Relaxed structures from a DFT study of these cases:
- bis(cyclopentadienyl)ruthenium adsorbed on a full inhibitor layer of aniline (bound by aniline → C6H6N* + ½ H2; 1.9 per nm²) on bare Ru(0001)
- the reaction RuCp2 → C10H9Ru* + H* (by C-H scission; RuCp2 = bis(cyclopentadienyl)ruthenium) at a full inhibitor layer of aniline (bound by aniline → C6H6N* + ½ H2; 1.9 per nm²) on bare Ru(0001)
- the reaction [C6H5N]H* + RuCp2 → [C6H5N]Ru(C5H5)* + CpH (RuCp2 = bis(cyclopentadienyl)ruthenium) at a full inhibitor layer of aniline (bound by aniline → C6H6N* + ½ H2; 1.9 per nm²) on bare Ru(0001)
- bis(cyclopentadienyl)ruthenium adsorbed on a full inhibitor layer of aniline (bound by aniline → C6H6N* + ½ H2; 1.9 per nm²), less one molecule per cell, on bare Ru(0001)
- the reaction RuCp2 → C10H9Ru* + H* (by C-H scission; RuCp2 = bis(cyclopentadienyl)ruthenium) at a full inhibitor layer of aniline (bound by aniline → C6H6N* + ½ H2; 1.9 per nm²), less one molecule per cell, on bare Ru(0001)

They can include metastable forms and reference structures, such as a clean host or a free molecule. Learned potentials proposed many of the starting structures, and made any amorphous part.

A slab (C22H22N2Ru101), relaxed in r2SCAN+rVV10 with the first 50 atoms held:
147
Lattice="13.485 0 0 -6.7425 11.6784 0 0 0 25" pbc="T T F"
Ru 0 1.557 6
Ru 2.697 1.557 6
Ru 5.394 1.557 6
Ru 8.091 1.557 6
Ru 10.788 1.557 6
Ru -1.349 3.893 6
Ru 1.348 3.893 6
Ru 4.045 3.893 6
Ru 6.742 3.893 6
Ru 9.439 3.893 6
Ru -2.697 6.229 6
Ru 0 6.229 6
Ru 2.697 6.229 6
Ru 5.394 6.229 6
Ru 8.091 6.229 6
Ru -4.046 8.564 6
Ru -1.349 8.564 6
Ru 1.348 8.564 6
Ru 4.045 8.564 6
Ru 6.742 8.564 6
Ru -5.394 10.9 6
Ru -2.697 10.9 6
Ru 0 10.9 6
Ru 2.697 10.9 6
Ru 5.394 10.9 6
Ru 1.348 0.779 8.126
Ru 4.045 0.779 8.126
Ru 6.742 0.779 8.126
Ru 9.439 0.779 8.126
Ru 12.136 0.779 8.126
Ru 0 3.114 8.126
Ru 2.697 3.114 8.126
Ru 5.394 3.114 8.126
Ru 8.091 3.114 8.126
Ru 10.788 3.114 8.126
Ru -1.349 5.45 8.126
Ru 1.348 5.45 8.126
Ru 4.045 5.45 8.126
Ru 6.742 5.45 8.126
Ru 9.439 5.45 8.126
Ru -2.697 7.786 8.126
Ru 0 7.786 8.126
Ru 2.697 7.786 8.126
Ru 5.394 7.786 8.126
Ru 8.091 7.786 8.126
Ru -4.046 10.121 8.126
Ru -1.349 10.121 8.126
Ru 1.348 10.121 8.126
Ru 4.045 10.121 8.126
Ru 6.742 10.121 8.126
Ru -0.01 1.559 10.245
Ru 2.687 1.567 10.249
Ru -1.337 3.895 10.236
Ru 4.05 3.897 10.249
Ru 5.393 6.229 10.227
Ru -1.35 8.562 10.245
Ru 4.044 8.559 10.244
Ru -5.392 10.903 10.248
Ru -2.697 10.903 10.227
Ru 2.701 10.892 10.239
Ru 5.395 10.909 10.233
Ru 5.393 1.553 10.258
Ru 8.087 1.554 10.258
Ru 10.799 1.572 10.253
Ru 1.346 3.902 10.258
Ru 6.745 3.889 10.252
Ru 9.471 3.889 10.276
Ru -2.703 6.23 10.256
Ru -0.002 6.226 10.253
Ru 2.706 6.24 10.252
Ru 8.079 6.239 10.265
Ru -4.044 8.566 10.261
Ru 1.345 8.567 10.253
Ru 6.745 8.558 10.256
Ru -0.007 10.908 10.253
Ru 9.411 0.726 12.313
Ru 1.318 0.817 12.3
Ru 4.021 0.834 12.32
Ru 6.757 0.804 12.344
Ru 0.07 3.093 12.343
Ru 2.674 3.126 12.277
Ru 5.4 3.121 12.292
Ru 8.109 3.121 12.269
Ru 1.323 5.448 12.331
Ru 4.048 5.442 12.335
Ru 6.78 5.399 12.346
Ru -1.36 5.49 12.303
Ru 9.459 5.469 12.289
Ru -2.665 7.74 12.291
Ru 0.024 7.779 12.276
Ru 2.668 7.848 12.293
Ru 5.394 7.821 12.33
Ru -4.05 10.136 12.322
Ru -1.32 10.092 12.338
Ru 1.393 10.094 12.279
Ru 4.053 10.108 12.271
Ru 6.724 10.154 12.275
Ru 12.161 0.784 12.362
Ru 8.116 7.806 12.353
Ru 10.767 3.162 12.496
H 9.616 0.619 14.145
C 10.441 1.446 14.062
H 1.874 6.035 14.224
C 2.944 0.077 14.406
C 5.439 0.08 14.443
C 5.673 4.789 14.413
C 4.401 6.905 14.449
C 6.889 6.964 14.449
C 4.182 0.802 14.452
N 6.596 0.802 14.488
C 11.798 1.068 14.476
Ru -0.733 4.196 14.524
C 4.402 5.47 14.473
C 6.904 5.516 14.49
C 5.617 7.665 14.46
N 8.031 7.7 14.497
C -2.588 9.619 14.453
C -3.836 10.323 14.472
C -1.329 10.305 14.488
C 10.109 2.757 14.58
H 2.032 0.619 14.673
H 5.701 3.731 14.686
H 8.819 7.092 14.73
H -2.604 8.563 14.729
H 7.368 0.194 14.763
H 9.072 3.028 14.776
C 1.045 5.632 14.83
H -0.39 7.351 14.778
H 3.493 7.423 14.755
H 11.942 0.081 14.917
H 4.199 1.808 14.859
H 7.797 5.031 14.876
H 5.616 8.66 14.891
H -4.711 9.811 14.856
H -0.455 9.804 14.895
H 3.58 4.954 14.95
C -0.098 6.405 15.218
C -1.207 2.218 15.29
C 11.183 3.155 15.484
H 1.875 3.722 15.687
C 1.102 4.475 15.679
H -0.489 2.001 16.074
C -0.74 5.752 16.282
H 10.948 3.65 16.421
C 0 4.567 16.577
H -1.639 6.082 16.78
H -0.239 3.858 17.354

A slab (C22H22N2Ru101), relaxed in r2SCAN+rVV10 with the first 50 atoms held:
147
Lattice="13.485 0 0 -6.7425 11.6784 0 0 0 25" pbc="T T F"
Ru 0 1.557 6
Ru 2.697 1.557 6
Ru 5.394 1.557 6
Ru 8.091 1.557 6
Ru 10.788 1.557 6
Ru -1.349 3.893 6
Ru 1.348 3.893 6
Ru 4.045 3.893 6
Ru 6.742 3.893 6
Ru 9.439 3.893 6
Ru -2.697 6.229 6
Ru 0 6.229 6
Ru 2.697 6.229 6
Ru 5.394 6.229 6
Ru 8.091 6.229 6
Ru -4.046 8.564 6
Ru -1.349 8.564 6
Ru 1.348 8.564 6
Ru 4.045 8.564 6
Ru 6.742 8.564 6
Ru -5.394 10.9 6
Ru -2.697 10.9 6
Ru 0 10.9 6
Ru 2.697 10.9 6
Ru 5.394 10.9 6
Ru 1.348 0.779 8.126
Ru 4.045 0.779 8.126
Ru 6.742 0.779 8.126
Ru 9.439 0.779 8.126
Ru 12.136 0.779 8.126
Ru 0 3.114 8.126
Ru 2.697 3.114 8.126
Ru 5.394 3.114 8.126
Ru 8.091 3.114 8.126
Ru 10.788 3.114 8.126
Ru -1.349 5.45 8.126
Ru 1.348 5.45 8.126
Ru 4.045 5.45 8.126
Ru 6.742 5.45 8.126
Ru 9.439 5.45 8.126
Ru -2.697 7.786 8.126
Ru 0 7.786 8.126
Ru 2.697 7.786 8.126
Ru 5.394 7.786 8.126
Ru 8.091 7.786 8.126
Ru -4.046 10.121 8.126
Ru -1.349 10.121 8.126
Ru 1.348 10.121 8.126
Ru 4.045 10.121 8.126
Ru 6.742 10.121 8.126
Ru 2.687 1.566 10.25
Ru 10.801 1.561 10.242
Ru -1.342 3.892 10.244
Ru 4.051 3.894 10.249
Ru 0.021 6.237 10.223
Ru 5.392 6.228 10.229
Ru -1.345 8.559 10.237
Ru -5.396 10.909 10.247
Ru -2.697 10.902 10.221
Ru 2.707 10.898 10.229
Ru 5.397 10.896 10.222
Ru -0.016 1.571 10.288
Ru 5.388 1.552 10.26
Ru 8.09 1.554 10.259
Ru 1.352 3.897 10.251
Ru 6.743 3.888 10.257
Ru 9.452 3.894 10.253
Ru -2.706 6.232 10.252
Ru 2.708 6.237 10.257
Ru 8.089 6.234 10.271
Ru -4.044 8.56 10.262
Ru 1.348 8.567 10.258
Ru 4.044 8.566 10.256
Ru 6.752 8.557 10.255
Ru -0.004 10.908 10.255
Ru 1.334 0.815 12.308
Ru 4.017 0.831 12.317
Ru 6.737 0.797 12.344
Ru 9.422 0.79 12.341
Ru 0.045 3.145 12.339
Ru 2.648 3.143 12.281
Ru 5.406 3.115 12.293
Ru 8.097 3.104 12.274
Ru 4.032 5.436 12.347
Ru 6.777 5.413 12.325
Ru 9.507 5.425 12.323
Ru -1.344 5.49 12.277
Ru 1.344 5.458 12.287
Ru -2.666 7.756 12.287
Ru 0.041 7.761 12.275
Ru 2.651 7.822 12.31
Ru 5.398 7.819 12.319
Ru -4.056 10.13 12.316
Ru -1.321 10.089 12.325
Ru 1.381 10.086 12.274
Ru 4.046 10.149 12.288
Ru 6.749 10.146 12.269
Ru 12.166 0.747 12.403
Ru 8.115 7.784 12.356
Ru 10.821 3.164 12.458
C 5.379 0.042 14.435
C 2.888 0.062 14.401
C 9.824 0.115 14.416
C 9.552 1.527 14.385
C 10.848 2.263 14.406
C 5.499 4.81 14.434
C 6.817 6.927 14.442
C 4.322 6.971 14.441
C -2.667 9.593 14.429
C 4.535 11.601 14.441
C 4.132 0.777 14.45
N 6.545 0.751 14.479
C 11.905 1.215 14.485
Ru -1.844 4.423 14.548
C 4.266 5.54 14.499
C 6.768 5.48 14.475
N 7.991 7.617 14.496
C 5.573 7.678 14.451
C -3.904 10.309 14.469
C -1.397 10.268 14.472
H 1.983 0.615 14.664
H 5.488 3.751 14.703
H 8.746 6.956 14.692
H 3.425 7.523 14.723
H -2.695 8.537 14.701
H 7.298 0.129 14.768
H 8.64 1.966 14.778
H -0.734 7.179 14.783
H -4.785 9.798 14.841
H 2.415 11.036 14.816
H 4.156 1.78 14.861
H 7.639 4.95 14.851
H 3.39 5.059 14.917
H 5.62 8.669 14.889
H -0.537 9.754 14.893
H 4.994 10.711 14.854
H -0.636 1.4 14.98
H 0.939 5.111 15.143
H 10.767 2.995 15.297
C -0.954 6.287 15.351
C -0.053 5.197 15.561
C -2.159 6.012 16.07
H -3.027 6.649 16.136
C -0.691 4.253 16.415
C -1.991 4.766 16.734
H -0.268 3.325 16.767
H 10.756 4.284 17.358

A slab (C22H22N2Ru101), relaxed in r2SCAN+rVV10 with the first 50 atoms held:
147
Lattice="13.485 0 0 -6.7425 11.6784 0 0 0 25" pbc="T T F"
Ru 0 1.557 6
Ru 2.697 1.557 6
Ru 5.394 1.557 6
Ru 8.091 1.557 6
Ru 10.788 1.557 6
Ru -1.349 3.893 6
Ru 1.348 3.893 6
Ru 4.045 3.893 6
Ru 6.742 3.893 6
Ru 9.439 3.893 6
Ru -2.697 6.229 6
Ru 0 6.229 6
Ru 2.697 6.229 6
Ru 5.394 6.229 6
Ru 8.091 6.229 6
Ru -4.046 8.564 6
Ru -1.349 8.564 6
Ru 1.348 8.564 6
Ru 4.045 8.564 6
Ru 6.742 8.564 6
Ru -5.394 10.9 6
Ru -2.697 10.9 6
Ru 0 10.9 6
Ru 2.697 10.9 6
Ru 5.394 10.9 6
Ru 1.348 0.779 8.126
Ru 4.045 0.779 8.126
Ru 6.742 0.779 8.126
Ru 9.439 0.779 8.126
Ru 12.136 0.779 8.126
Ru 0 3.114 8.126
Ru 2.697 3.114 8.126
Ru 5.394 3.114 8.126
Ru 8.091 3.114 8.126
Ru 10.788 3.114 8.126
Ru -1.349 5.45 8.126
Ru 1.348 5.45 8.126
Ru 4.045 5.45 8.126
Ru 6.742 5.45 8.126
Ru 9.439 5.45 8.126
Ru -2.697 7.786 8.126
Ru 0 7.786 8.126
Ru 2.697 7.786 8.126
Ru 5.394 7.786 8.126
Ru 8.091 7.786 8.126
Ru -4.046 10.121 8.126
Ru -1.349 10.121 8.126
Ru 1.348 10.121 8.126
Ru 4.045 10.121 8.126
Ru 6.742 10.121 8.126
Ru -0.007 1.564 10.243
Ru 2.688 1.569 10.248
Ru 8.093 1.553 10.25
Ru -1.336 3.895 10.239
Ru 4.047 3.897 10.249
Ru 6.741 3.893 10.25
Ru 5.395 6.231 10.226
Ru -1.35 8.562 10.242
Ru 1.345 8.564 10.245
Ru 4.043 8.557 10.239
Ru -5.391 10.903 10.246
Ru -2.699 10.904 10.226
Ru 2.696 10.894 10.23
Ru 5.395 10.908 10.234
Ru 5.393 1.555 10.258
Ru 10.792 1.563 10.258
Ru 1.347 3.903 10.257
Ru 9.465 3.893 10.275
Ru -2.702 6.232 10.258
Ru -0.002 6.229 10.252
Ru 2.705 6.241 10.255
Ru 8.08 6.24 10.267
Ru -4.043 8.569 10.263
Ru 6.746 8.56 10.253
Ru -0.007 10.909 10.252
Ru 1.316 0.816 12.299
Ru 4.023 0.835 12.317
Ru 6.756 0.81 12.339
Ru 12.177 0.781 12.35
Ru 0.068 3.092 12.349
Ru 2.67 3.126 12.277
Ru 5.397 3.124 12.291
Ru 8.112 3.118 12.266
Ru 1.319 5.45 12.332
Ru 4.047 5.443 12.334
Ru 6.776 5.405 12.345
Ru -1.356 5.495 12.304
Ru 9.457 5.475 12.289
Ru -2.663 7.745 12.292
Ru 0.031 7.791 12.272
Ru 2.666 7.831 12.288
Ru 5.392 7.826 12.322
Ru -4.048 10.14 12.323
Ru -1.32 10.093 12.34
Ru 1.375 10.098 12.299
Ru 4.07 10.11 12.291
Ru 6.72 10.159 12.273
Ru 9.415 0.766 12.38
Ru 8.115 7.809 12.354
Ru 10.776 3.173 12.457
H 2.696 10.886 13.378
C 10.365 1.564 13.943
H 1.825 6.004 14.209
C 2.949 0.065 14.411
C 5.446 0.099 14.44
C 11.681 1.099 14.418
C 5.649 4.802 14.417
C 4.381 6.92 14.446
C 6.87 6.975 14.446
C 4.178 0.804 14.451
N 6.59 0.841 14.473
Ru -0.795 4.173 14.538
C 4.382 5.486 14.477
C 6.883 5.527 14.488
C 5.599 7.678 14.455
N 8.014 7.709 14.495
C -2.556 9.623 14.452
C -3.814 10.312 14.473
C -1.305 10.323 14.489
C 10.058 2.822 14.563
H 2.032 0.596 14.677
H 9.043 3.197 14.689
H 5.676 3.745 14.694
H 8.799 7.101 14.736
H 3.472 7.44 14.747
H -2.561 8.567 14.727
H 11.74 0.095 14.845
H 7.386 0.269 14.755
C 0.994 5.588 14.812
H -0.427 7.317 14.811
H 4.185 1.811 14.854
H 3.553 4.971 14.947
H 7.77 5.044 14.887
H 5.6 8.676 14.88
H -4.683 9.79 14.857
H -0.424 9.832 14.891
C -0.133 6.366 15.237
C 12.185 2.189 15.296
C 11.116 3.142 15.516
H 1.834 3.665 15.631
C 1.065 4.423 15.65
H -0.591 1.93 16.075
C -0.752 5.707 16.309
H 10.89 3.619 16.465
C -0.016 4.513 16.574
H -1.637 6.037 16.832
H -0.241 3.796 17.349

A slab (C22H22N2Ru101), relaxed in r2SCAN+rVV10 with the first 50 atoms held:
147
Lattice="13.485 0 0 -6.7425 11.6784 0 0 0 25" pbc="T T F"
Ru 0 1.557 6
Ru 2.697 1.557 6
Ru 5.394 1.557 6
Ru 8.091 1.557 6
Ru 10.788 1.557 6
Ru -1.349 3.893 6
Ru 1.348 3.893 6
Ru 4.045 3.893 6
Ru 6.742 3.893 6
Ru 9.439 3.893 6
Ru -2.697 6.229 6
Ru 0 6.229 6
Ru 2.697 6.229 6
Ru 5.394 6.229 6
Ru 8.091 6.229 6
Ru -4.046 8.564 6
Ru -1.349 8.564 6
Ru 1.348 8.564 6
Ru 4.045 8.564 6
Ru 6.742 8.564 6
Ru -5.394 10.9 6
Ru -2.697 10.9 6
Ru 0 10.9 6
Ru 2.697 10.9 6
Ru 5.394 10.9 6
Ru 1.348 0.779 8.126
Ru 4.045 0.779 8.126
Ru 6.742 0.779 8.126
Ru 9.439 0.779 8.126
Ru 12.136 0.779 8.126
Ru 0 3.114 8.126
Ru 2.697 3.114 8.126
Ru 5.394 3.114 8.126
Ru 8.091 3.114 8.126
Ru 10.788 3.114 8.126
Ru -1.349 5.45 8.126
Ru 1.348 5.45 8.126
Ru 4.045 5.45 8.126
Ru 6.742 5.45 8.126
Ru 9.439 5.45 8.126
Ru -2.697 7.786 8.126
Ru 0 7.786 8.126
Ru 2.697 7.786 8.126
Ru 5.394 7.786 8.126
Ru 8.091 7.786 8.126
Ru -4.046 10.121 8.126
Ru -1.349 10.121 8.126
Ru 1.348 10.121 8.126
Ru 4.045 10.121 8.126
Ru 6.742 10.121 8.126
Ru 2.674 1.565 10.233
Ru 5.387 1.561 10.232
Ru 8.094 1.562 10.231
Ru 10.807 1.556 10.219
Ru -1.315 3.899 10.221
Ru -2.7 6.236 10.236
Ru 0.034 6.239 10.214
Ru 5.4 6.216 10.241
Ru -1.344 8.566 10.234
Ru 4.048 8.556 10.25
Ru -5.399 10.9 10.246
Ru -2.696 10.879 10.241
Ru 0.004 10.881 10.229
Ru 2.716 10.877 10.221
Ru 5.398 10.903 10.24
Ru -0.025 1.564 10.31
Ru 1.355 3.888 10.256
Ru 4.063 3.886 10.268
Ru 6.737 3.891 10.269
Ru 9.435 3.905 10.269
Ru 2.717 6.225 10.258
Ru 8.087 6.225 10.291
Ru -4.05 8.566 10.27
Ru 1.343 8.565 10.257
Ru 6.751 8.561 10.255
Ru 6.715 0.81 12.247
Ru -1.326 5.497 12.249
Ru 9.399 0.72 12.251
Ru 1.306 0.793 12.304
Ru 3.982 0.789 12.276
Ru 0.046 3.144 12.349
Ru 2.645 3.121 12.288
Ru 10.84 3.16 12.333
Ru 1.353 5.45 12.281
Ru -2.666 7.767 12.274
Ru 0.029 7.768 12.277
Ru 2.657 7.815 12.314
Ru 5.387 7.824 12.324
Ru 1.378 10.08 12.273
Ru 4.044 10.116 12.276
Ru 6.728 10.156 12.285
Ru 12.118 0.764 12.429
Ru 5.42 3.002 12.391
Ru 8.175 3.024 12.412
Ru 4.029 5.425 12.362
Ru 6.741 5.421 12.373
Ru 9.561 5.469 12.355
Ru 8.102 7.793 12.373
Ru -4.061 10.132 12.365
Ru -1.328 10.09 12.429
H 8.211 4.616 13.239
C 9.227 2.08 14.002
N 5.981 1.607 14.069
C 5.057 0.561 14.302
C 10.627 2.527 14.304
C 9.203 0.669 14.379
C 3.667 0.853 14.415
C 4.198 7.262 14.398
Ru -1.847 4.492 14.491
C 6.502 5.584 14.543
C 4.027 5.837 14.521
C 6.675 7.021 14.474
N 7.901 7.614 14.513
C 5.499 7.864 14.459
C -3.604 10.091 14.535
C -1.222 10.863 14.486
C -4.028 11.444 14.463
C 10.549 0.219 14.632
C 11.442 1.318 14.586
C 5.181 5.018 14.563
H 3.336 7.891 14.64
C -2.179 9.811 14.554
H 1.689 0.005 14.745
H 8.332 0.091 14.664
H 3.356 1.852 14.71
H 8.604 6.902 14.722
H 6.719 1.727 14.761
H -0.271 7.029 14.808
H 5.619 8.879 14.823
H 5.08 3.989 14.886
H 3.086 5.46 14.9
H -4.298 9.343 14.906
H -0.228 10.713 14.894
H 7.299 5.014 15.008
H -1.86 8.858 14.961
H 4.058 10.908 15.002
H 12.392 1.342 15.105
H 10.421 3.358 15.118
H 0.972 4.692 15.292
C -0.687 6.196 15.358
C -0.013 4.967 15.638
C -1.974 6.142 15.971
H -2.727 6.916 15.951
C -0.865 4.164 16.446
C -2.08 4.895 16.652
H -0.637 3.184 16.835
H 10.552 4.561 17.224

A slab (C22H22N2Ru101), relaxed in r2SCAN+rVV10 with the first 50 atoms held:
147
Lattice="13.485 0 0 -6.7425 11.6784 0 0 0 25" pbc="T T F"
Ru 0 1.557 6
Ru 2.697 1.557 6
Ru 5.394 1.557 6
Ru 8.091 1.557 6
Ru 10.788 1.557 6
Ru -1.349 3.893 6
Ru 1.348 3.893 6
Ru 4.045 3.893 6
Ru 6.742 3.893 6
Ru 9.439 3.893 6
Ru -2.697 6.229 6
Ru 0 6.229 6
Ru 2.697 6.229 6
Ru 5.394 6.229 6
Ru 8.091 6.229 6
Ru -4.046 8.564 6
Ru -1.349 8.564 6
Ru 1.348 8.564 6
Ru 4.045 8.564 6
Ru 6.742 8.564 6
Ru -5.394 10.9 6
Ru -2.697 10.9 6
Ru 0 10.9 6
Ru 2.697 10.9 6
Ru 5.394 10.9 6
Ru 1.348 0.779 8.126
Ru 4.045 0.779 8.126
Ru 6.742 0.779 8.126
Ru 9.439 0.779 8.126
Ru 12.136 0.779 8.126
Ru 0 3.114 8.126
Ru 2.697 3.114 8.126
Ru 5.394 3.114 8.126
Ru 8.091 3.114 8.126
Ru 10.788 3.114 8.126
Ru -1.349 5.45 8.126
Ru 1.348 5.45 8.126
Ru 4.045 5.45 8.126
Ru 6.742 5.45 8.126
Ru 9.439 5.45 8.126
Ru -2.697 7.786 8.126
Ru 0 7.786 8.126
Ru 2.697 7.786 8.126
Ru 5.394 7.786 8.126
Ru 8.091 7.786 8.126
Ru -4.046 10.121 8.126
Ru -1.349 10.121 8.126
Ru 1.348 10.121 8.126
Ru 4.045 10.121 8.126
Ru 6.742 10.121 8.126
Ru 2.675 1.564 10.233
Ru 5.387 1.56 10.231
Ru 8.094 1.563 10.23
Ru 10.807 1.557 10.218
Ru -1.316 3.9 10.221
Ru -2.7 6.236 10.237
Ru 0.035 6.239 10.215
Ru 5.401 6.216 10.242
Ru -1.344 8.565 10.233
Ru 4.049 8.555 10.25
Ru -5.4 10.9 10.246
Ru -2.696 10.878 10.241
Ru 0.005 10.881 10.229
Ru 2.715 10.877 10.221
Ru 5.398 10.903 10.24
Ru -0.024 1.564 10.31
Ru 1.355 3.888 10.256
Ru 4.061 3.885 10.265
Ru 6.736 3.891 10.268
Ru 9.436 3.905 10.269
Ru 2.718 6.225 10.256
Ru 8.088 6.226 10.289
Ru -4.05 8.567 10.27
Ru 1.343 8.565 10.257
Ru 6.752 8.562 10.255
Ru 6.714 0.811 12.247
Ru -1.324 5.497 12.25
Ru 9.398 0.721 12.25
Ru 1.305 0.794 12.303
Ru 3.982 0.788 12.275
Ru 0.046 3.145 12.35
Ru 2.646 3.122 12.287
Ru 10.839 3.159 12.333
Ru 1.356 5.45 12.28
Ru -2.666 7.768 12.275
Ru 0.028 7.768 12.277
Ru 2.66 7.814 12.312
Ru 5.384 7.826 12.327
Ru 1.376 10.081 12.273
Ru 4.044 10.118 12.275
Ru 6.728 10.155 12.285
Ru 12.118 0.764 12.427
Ru 5.417 3.003 12.387
Ru 8.174 3.026 12.412
Ru 4.034 5.42 12.37
Ru 6.739 5.422 12.369
Ru 9.561 5.468 12.356
Ru 8.103 7.791 12.375
Ru -4.062 10.134 12.369
Ru -1.327 10.089 12.427
H 8.209 4.617 13.242
C 9.222 2.077 14.002
N 5.97 1.616 14.066
C 5.05 0.564 14.301
C 10.623 2.523 14.304
C 9.198 0.667 14.379
C 3.657 0.844 14.417
C 4.199 7.315 14.404
Ru -1.852 4.488 14.49
C 6.467 5.582 14.535
C 3.996 5.894 14.524
C 6.672 7.017 14.474
N 7.908 7.588 14.513
C 5.514 7.884 14.463
C -3.594 10.078 14.535
C -1.219 10.869 14.483
C -4.029 11.427 14.47
C 10.544 0.215 14.632
C 11.439 1.314 14.585
C 5.129 5.048 14.56
H 3.354 7.964 14.65
C -2.166 9.808 14.55
H 8.327 0.088 14.661
H 3.337 1.84 14.709
H 8.6 6.863 14.715
H 6.705 1.746 14.758
H -0.201 6.979 14.805
H 5.66 8.898 14.821
H -5.053 11.658 14.758
H 5.006 4.022 14.888
H 3.044 5.539 14.899
H -4.281 9.323 14.904
H -0.224 10.725 14.889
H 7.247 4.994 15.005
H -1.837 8.859 14.958
H 4.053 10.904 15.001
H 12.388 1.338 15.105
H 10.417 3.353 15.118
H 0.954 4.61 15.359
C -0.657 6.169 15.357
C -0.029 4.923 15.674
C -1.96 6.166 15.936
H -2.687 6.962 15.883
C -0.929 4.162 16.471
C -2.125 4.935 16.635
H -0.744 3.18 16.878
H 10.483 4.641 17.192
